Relaxed structures: R-3m CaCN2(01-12) on F-43m CdSe(110)

4 cells of CaCN2(01-12) on 3 of CdSe(110), with [2-1-10] along [1-1-2]; the film is strained by +2.1% and −1.6% in the plane and +0.6% along its normal. The learned potential PET-MAD placed the film on the substrate, for up to three pairs of terminations. DFT then relaxed up to 6 Å on each side of the interface, with the rest of the substrate held and the rest of the film rigid, and the same atoms of each slab alone.

The interface (28 C, 28 Ca, 33 Cd, 56 N and 33 Se atoms), relaxed in r2SCAN+rVV10:
178
Lattice="4.3211 6.1109 0 -8.6421 6.1109 0 0 0 56" pbc="T T F"
Se -2.155 1.693 6.687
Se -6.476 7.804 6.687
Se -2.155 7.804 6.687
Cd 0.005 0.479 7.419
Cd -4.316 6.59 7.419
Cd 0.005 6.59 7.419
Cd -2.156 3.071 8.911
Cd 2.165 3.071 8.911
Cd -2.156 9.182 8.911
Se -4.318 4.598 9.081
Se 0.003 4.598 9.081
Se -4.318 10.708 9.081
Se -2.156 1.574 11.148
Se -6.477 7.685 11.148
Se -2.156 7.685 11.148
Cd 0.005 0.041 11.238
Cd -4.316 6.152 11.238
Cd 0.005 6.152 11.238
Cd -2.16 3.055 13.343
Cd 2.16 3.055 13.343
Se -4.321 4.583 13.343
Se 0 4.583 13.343
Cd -2.16 9.166 13.343
Se -4.321 10.694 13.343
Cd 0 0 15.504
Se -2.161 1.528 15.504
Cd -4.321 6.111 15.504
Cd 0 6.111 15.504
Se -6.482 7.639 15.504
Se -2.161 7.639 15.504
Cd -2.16 3.055 17.664
Cd 2.16 3.055 17.664
Se -4.321 4.583 17.664
Se 0 4.583 17.664
Cd -2.16 9.166 17.664
Se -4.321 10.694 17.664
Cd 0 0 19.825
Se -2.16 1.528 19.825
Cd -4.321 6.111 19.825
Cd 0 6.111 19.825
Se -6.482 7.639 19.825
Se -2.161 7.639 19.825
Cd -2.16 3.055 21.985
Cd 2.16 3.055 21.985
Se -4.321 4.583 21.985
Se 0 4.583 21.985
Cd -2.16 9.166 21.985
Se -4.321 10.694 21.985
Cd -0.016 0.066 24.096
Cd -4.3 6.149 24.085
Se -2.118 7.639 24.127
Cd -0.001 6.036 24.203
Se 2.118 7.642 24.166
Se -6.475 7.667 24.16
Se -4.156 4.565 26.227
Cd -2.095 9.332 26.152
Se -4.342 10.687 26.19
Cd 2.096 3.104 26.34
Se -0.095 4.587 26.434
Cd -2.093 2.821 26.49
Cd -4.238 6.686 27.691
Cd -8.428 6.024 28.346
Cd -0.28 6.329 28.44
Se -6.444 7.735 28.485
Se -2.217 8.092 28.452
Se 2.226 7.385 28.612
N -3.472 11.482 30.537
N -0.956 5.556 30.558
C -1.939 6.105 31.084
C -8.554 6.085 31.201
Ca -3.09 9.159 31.229
Ca -0.932 3.14 31.267
Ca -5.42 6.234 31.3
Ca 1.268 6.275 31.418
N -3.208 2.529 31.477
N -5.336 8.569 31.453
C -4.206 3.212 31.553
N -2.902 6.639 31.617
C -6.308 9.285 31.563
N -5.226 3.904 31.671
N 1.335 3.892 31.698
N -0.665 0.711 31.822
N -1.07 3.322 33.702
N -5.482 6.28 33.707
N -3.253 9.366 33.686
N 1.058 6.31 33.794
Ca -3.152 6.954 34.146
Ca -0.95 0.893 34.215
Ca -5.282 3.898 34.162
C -2.01 3.934 34.199
Ca 1.236 3.916 34.179
C -6.372 6.952 34.218
C 0.115 6.953 34.244
C -4.162 10.018 34.191
N -2.955 4.547 34.692
N -7.266 7.627 34.719
N -0.831 7.597 34.688
N -5.074 10.673 34.694
N -1.257 1.121 36.569
N -5.578 4.176 36.569
N 0.903 4.176 36.569
N -3.418 7.232 36.569
C -2.196 1.684 37.117
Ca 1.047 1.687 37.115
C -6.517 4.74 37.117
Ca -3.275 4.743 37.115
C -0.036 4.74 37.117
Ca 3.207 4.743 37.115
C -4.357 7.795 37.117
Ca -1.114 7.798 37.115
N -3.134 2.248 37.665
N -7.455 5.304 37.665
N -0.973 5.304 37.665
N -5.294 8.359 37.665
N 0.827 1.939 39.506
N -3.494 4.994 39.506
N 2.988 4.994 39.506
N -1.334 8.05 39.506
Ca -3.351 2.505 40.052
C -0.112 2.502 40.054
Ca -7.672 5.56 40.052
C -4.433 5.557 40.054
Ca -1.19 5.56 40.052
C 2.049 5.557 40.054
Ca -5.511 8.616 40.052
C -2.272 8.613 40.054
N -1.049 3.066 40.602
N -5.371 6.122 40.602
N 1.111 6.122 40.602
N -3.21 9.177 40.602
N -3.57 2.757 42.442
N -7.891 5.812 42.442
N -1.41 5.812 42.442
N -5.731 8.867 42.442
C -0.188 0.264 42.99
C -4.509 3.32 42.99
Ca -1.266 3.323 42.988
C 1.973 3.32 42.99
Ca -5.587 6.378 42.988
C -2.349 6.375 42.99
Ca 0.894 6.378 42.988
Ca -3.427 9.434 42.988
N -1.126 0.829 43.538
N -5.447 3.884 43.538
N 1.035 3.884 43.538
N -3.286 6.939 43.538
N -1.61 3.518 45.415
N -5.931 6.574 45.415
N 0.551 6.574 45.415
N -3.77 9.629 45.415
C -2.528 4.158 45.915
C -6.849 7.214 45.915
C -0.367 7.214 45.915
C -4.688 10.269 45.915
Ca -1.447 1.103 45.962
Ca -5.768 4.158 45.962
Ca 0.714 4.158 45.962
Ca -3.607 7.214 45.962
N 0.877 1.743 46.417
N -3.444 4.798 46.417
N 3.038 4.798 46.417
N -1.283 7.854 46.417
N -1.664 1.258 48.451
N -5.985 4.313 48.451
N 0.497 4.313 48.451
N -3.825 7.369 48.451
Ca 0.678 1.885 48.804
Ca -3.643 4.941 48.804
Ca 2.839 4.94 48.804
Ca -1.482 7.996 48.804
C -2.62 1.925 48.874
C -6.941 4.981 48.874
C -0.459 4.98 48.874
C -4.78 8.036 48.874
N -3.56 2.585 49.273
N -7.881 5.641 49.273
N -1.399 5.641 49.273
N -5.721 8.696 49.273

The strained slab of R-3m CaCN2(01-12) alone (28 C, 28 Ca and 56 N atoms), relaxed in r2SCAN+rVV10:
112
Lattice="4.3211 6.1109 0 -8.6421 6.1109 0 0 0 32" pbc="T T F"
N -3.161 2.422 6.834
N -7.483 5.476 6.834
N -1 5.477 6.834
N -5.322 8.532 6.834
C -4.103 3.086 7.23
C -8.424 6.141 7.23
C -1.943 6.141 7.23
C -6.264 9.197 7.23
Ca -0.92 3.128 7.274
Ca -5.242 6.182 7.274
Ca 1.24 6.183 7.274
Ca -3.081 9.238 7.274
N -0.739 0.706 7.636
N -5.061 3.761 7.636
N 1.422 3.762 7.636
N -2.9 6.816 7.636
N -1.11 3.262 9.654
N -5.431 6.317 9.654
N 1.051 6.317 9.654
N -3.271 9.372 9.654
Ca -0.946 0.849 10.104
Ca -5.267 3.904 10.104
Ca 1.215 3.905 10.104
Ca -3.107 6.96 10.104
C -2.029 3.905 10.152
C -6.35 6.961 10.152
C 0.131 6.961 10.152
C -4.19 10.016 10.152
N -2.949 4.55 10.646
N -7.27 7.606 10.646
N -0.789 7.606 10.646
N -5.11 10.662 10.646
N -1.266 1.121 12.516
N -5.587 4.177 12.516
N 0.894 4.177 12.516
N -3.427 7.232 12.516
C -2.205 1.684 13.065
Ca 1.038 1.687 13.063
C -6.526 4.74 13.065
Ca -3.283 4.743 13.063
C -0.044 4.74 13.065
Ca 3.198 4.743 13.063
C -4.365 7.795 13.065
Ca -1.123 7.798 13.063
N -3.142 2.249 13.613
N -7.464 5.304 13.613
N -0.982 5.304 13.613
N -5.303 8.36 13.613
N 0.818 1.939 15.453
N -3.503 4.995 15.453
N 2.979 4.994 15.453
N -1.342 8.05 15.453
Ca -3.359 2.505 15.999
C -0.121 2.502 16.001
Ca -7.68 5.561 15.999
C -4.441 5.558 16.001
Ca -1.199 5.561 15.999
C 2.04 5.558 16.001
Ca -5.52 8.616 15.999
C -2.281 8.613 16.001
N -1.058 3.067 16.549
N -5.379 6.122 16.549
N 1.102 6.122 16.549
N -3.219 9.177 16.549
N -3.579 2.757 18.389
N -7.9 5.812 18.389
N -1.418 5.812 18.389
N -5.739 8.868 18.389
C -0.197 0.264 18.938
C -4.518 3.32 18.938
Ca -1.275 3.323 18.936
C 1.964 3.32 18.938
Ca -5.596 6.378 18.936
C -2.357 6.375 18.938
Ca 0.886 6.378 18.936
Ca -3.436 9.434 18.936
N -1.134 0.829 19.485
N -5.455 3.884 19.485
N 1.026 3.884 19.485
N -3.295 6.94 19.485
N -1.619 3.519 21.362
N -5.94 6.574 21.362
N 0.542 6.574 21.362
N -3.779 9.63 21.362
Ca -1.456 1.103 21.909
Ca -5.777 4.159 21.909
C -2.536 4.159 21.863
Ca 0.705 4.158 21.909
C -6.857 7.214 21.863
Ca -3.616 7.214 21.909
C -0.376 7.214 21.863
C -4.697 10.27 21.863
N 0.869 1.743 22.364
N -3.453 4.799 22.364
N 3.029 4.799 22.364
N -1.292 7.854 22.364
N -1.673 1.258 24.398
N -5.994 4.314 24.398
N 0.488 4.314 24.398
N -3.833 7.369 24.398
C -2.628 1.925 24.821
Ca 0.669 1.885 24.751
Ca -3.652 4.941 24.751
Ca 2.83 4.941 24.751
C -6.949 4.981 24.821
C -0.468 4.981 24.821
C -4.789 8.036 24.821
Ca -1.491 7.996 24.751
N -3.569 2.586 25.22
N -7.89 5.641 25.22
N -1.408 5.641 25.22
N -5.729 8.697 25.22
